Relaxed structures: P6/mmm YCu5(10-10) on P42/mnm SnO2(101)

3 cells of YCu5(10-10) on 2 of SnO2(101), with [1-210] along [010]; the film is strained by −4.7% and −4.9% in the plane and +5.4% along its normal. The learned potential PET-MAD placed the film on the substrate, for up to three pairs of terminations. DFT then relaxed up to 6 Å on each side of the interface, with the rest of the substrate held and the rest of the film rigid, and the same atoms of each slab alone.

The interface (45 Cu, 56 O, 28 Sn and 9 Y atoms), relaxed in r2SCAN+rVV10:
138
Lattice="4.7519 0 0 0 11.4633 0 0 0 44.8" pbc="T T F"
O 0.876 0.989 6.608
O 1.494 3.851 6.607
O 0.876 6.72 6.608
O 1.494 9.583 6.607
Sn 2.195 2.227 7.48
Sn 0.182 5.092 7.481
Sn 2.195 7.959 7.48
Sn 0.182 10.824 7.481
O 3.286 0.513 8.179
O 3.84 3.379 8.181
O 3.286 6.245 8.179
O 3.84 9.11 8.181
O 1.455 2.027 9.362
O 0.92 4.892 9.363
O 1.455 7.759 9.362
O 0.92 10.623 9.363
Sn 2.407 0.357 10.088
Sn 4.72 3.222 10.088
Sn 2.407 6.088 10.088
Sn 4.72 8.953 10.088
O 3.825 1.568 10.909
O 3.3 4.433 10.907
O 3.825 7.3 10.909
O 3.3 10.165 10.907
O 1.452 0.232 11.936
O 0.923 3.098 11.936
O 1.452 5.964 11.936
O 0.923 8.829 11.936
Sn 0 1.436 12.748
Sn 2.376 4.302 12.748
Sn 0 7.168 12.748
Sn 2.376 10.034 12.748
O 3.3 2.64 13.56
O 3.828 5.506 13.56
O 3.3 8.372 13.56
O 3.828 11.238 13.56
O 0.923 1.306 14.593
O 1.452 4.172 14.593
O 0.923 7.037 14.593
O 1.452 9.903 14.593
Sn 2.376 2.51 15.405
Sn 0 5.376 15.405
Sn 2.376 8.242 15.405
Sn 0 11.107 15.405
O 3.3 0.848 16.217
O 3.828 3.714 16.217
O 3.3 6.58 16.217
O 3.828 9.446 16.217
O 1.452 2.38 17.25
O 0.923 5.246 17.25
O 1.452 8.111 17.25
O 0.923 10.977 17.25
Sn 2.376 0.718 18.062
Sn 0 3.584 18.062
Sn 2.376 6.45 18.062
Sn 0 9.316 18.062
O 3.828 1.922 18.874
O 3.3 4.788 18.874
O 3.828 7.654 18.874
O 3.3 10.52 18.874
O 1.452 0.586 19.911
O 0.921 3.459 19.912
O 1.466 6.33 19.925
O 0.913 9.16 19.936
Sn 4.748 1.792 20.687
Sn 2.391 4.682 20.733
Sn 4.715 7.449 20.728
Sn 2.373 10.385 20.678
O 3.81 0.149 21.505
O 3.257 2.943 21.491
O 3.803 5.857 21.643
O 3.369 8.795 21.565
O 1.341 4.472 22.517
O 0.843 1.63 22.6
O 0.83 7.428 22.604
O 1.532 10.293 22.579
Sn 2.288 2.85 23.261
Sn 2.322 8.519 23.265
Sn 4.73 11.357 23.351
Sn 0.068 5.699 23.669
O 3.623 4.016 24.179
O 3.242 7.033 24.187
O 2.436 1.762 25.032
O 2.406 9.393 25.137
Y 3.085 11.316 26.081
Cu 0.852 5.599 26.244
Cu 0.83 1.729 26.317
Y 3.267 3.559 26.255
Y 3.208 7.572 26.276
Cu 0.793 9.419 26.352
Cu 0.863 3.677 27.777
Cu 0.827 7.49 27.819
Cu 0.753 11.318 27.794
Cu 4.361 1.783 28.488
Cu 2.044 5.583 28.461
Cu 4.396 5.572 28.525
Cu 4.343 9.396 28.498
Cu 1.974 1.75 28.614
Cu 1.959 9.418 28.638
Cu 3.199 11.32 29.233
Cu 3.192 3.675 29.288
Cu 3.193 7.488 29.29
Cu 3.217 1.754 30.794
Y 0.823 3.674 30.789
Cu 3.201 5.58 30.795
Y 0.823 7.486 30.797
Cu 3.219 9.412 30.796
Y 0.82 11.313 30.8
Cu 3.207 3.671 32.32
Cu 3.207 7.492 32.32
Cu 3.207 11.313 32.32
Cu 2.019 1.762 33.068
Cu 4.395 1.762 33.069
Cu 2.019 5.583 33.068
Cu 4.395 5.583 33.069
Cu 2.019 9.404 33.068
Cu 4.395 9.404 33.069
Cu 0.831 3.672 33.773
Cu 0.831 7.493 33.773
Cu 0.831 11.315 33.773
Cu 0.829 1.762 35.285
Cu 0.829 5.583 35.285
Cu 0.829 9.404 35.285
Y 3.207 3.674 35.363
Y 3.207 7.495 35.363
Y 3.207 11.316 35.363
Cu 0.83 3.671 36.911
Cu 0.83 7.492 36.911
Cu 0.83 11.313 36.911
Cu 2.047 1.761 37.447
Cu 2.047 5.582 37.447
Cu 2.047 9.404 37.447
Cu 4.367 1.761 37.451
Cu 4.367 5.582 37.451
Cu 4.367 9.403 37.451
Cu 3.204 3.671 38.23
Cu 3.204 7.493 38.23
Cu 3.204 11.314 38.23

The strained slab of P6/mmm YCu5(10-10) alone (45 Cu and 9 Y atoms), relaxed in r2SCAN+rVV10:
54
Lattice="4.7519 0 0 0 11.4633 0 0 0 25.6" pbc="T T F"
Y 3.221 3.675 6.795
Y 3.221 7.496 6.795
Y 3.221 11.317 6.795
Cu 0.843 1.765 6.862
Cu 0.843 5.586 6.862
Cu 0.843 9.407 6.862
Cu 0.845 3.675 8.321
Cu 0.845 7.497 8.321
Cu 0.845 11.318 8.321
Cu 2.043 1.765 9.064
Cu 4.399 1.765 9.066
Cu 2.043 5.586 9.064
Cu 4.399 5.586 9.066
Cu 2.043 9.407 9.064
Cu 4.399 9.407 9.066
Cu 3.221 3.675 9.801
Cu 3.221 7.497 9.801
Cu 3.221 11.318 9.801
Cu 3.221 1.765 11.337
Y 0.845 3.676 11.313
Cu 3.221 5.586 11.337
Y 0.845 7.497 11.313
Cu 3.221 9.407 11.337
Y 0.845 11.319 11.313
Cu 3.221 3.675 12.851
Cu 3.221 7.497 12.851
Cu 3.221 11.318 12.851
Cu 2.034 1.766 13.598
Cu 4.41 1.766 13.6
Cu 2.034 5.587 13.598
Cu 4.41 5.587 13.6
Cu 2.034 9.408 13.598
Cu 4.41 9.408 13.6
Cu 0.845 3.676 14.303
Cu 0.845 7.498 14.303
Cu 0.845 11.319 14.303
Cu 0.843 1.766 15.816
Cu 0.843 5.587 15.816
Cu 0.843 9.408 15.816
Y 3.222 3.678 15.894
Y 3.222 7.5 15.894
Y 3.222 11.321 15.894
Cu 0.844 3.675 17.442
Cu 0.844 7.496 17.442
Cu 0.844 11.317 17.442
Cu 2.062 1.765 17.978
Cu 4.381 1.765 17.981
Cu 2.062 5.587 17.978
Cu 4.381 5.586 17.981
Cu 2.062 9.408 17.978
Cu 4.381 9.407 17.981
Cu 3.219 3.676 18.761
Cu 3.219 7.497 18.761
Cu 3.219 11.318 18.761
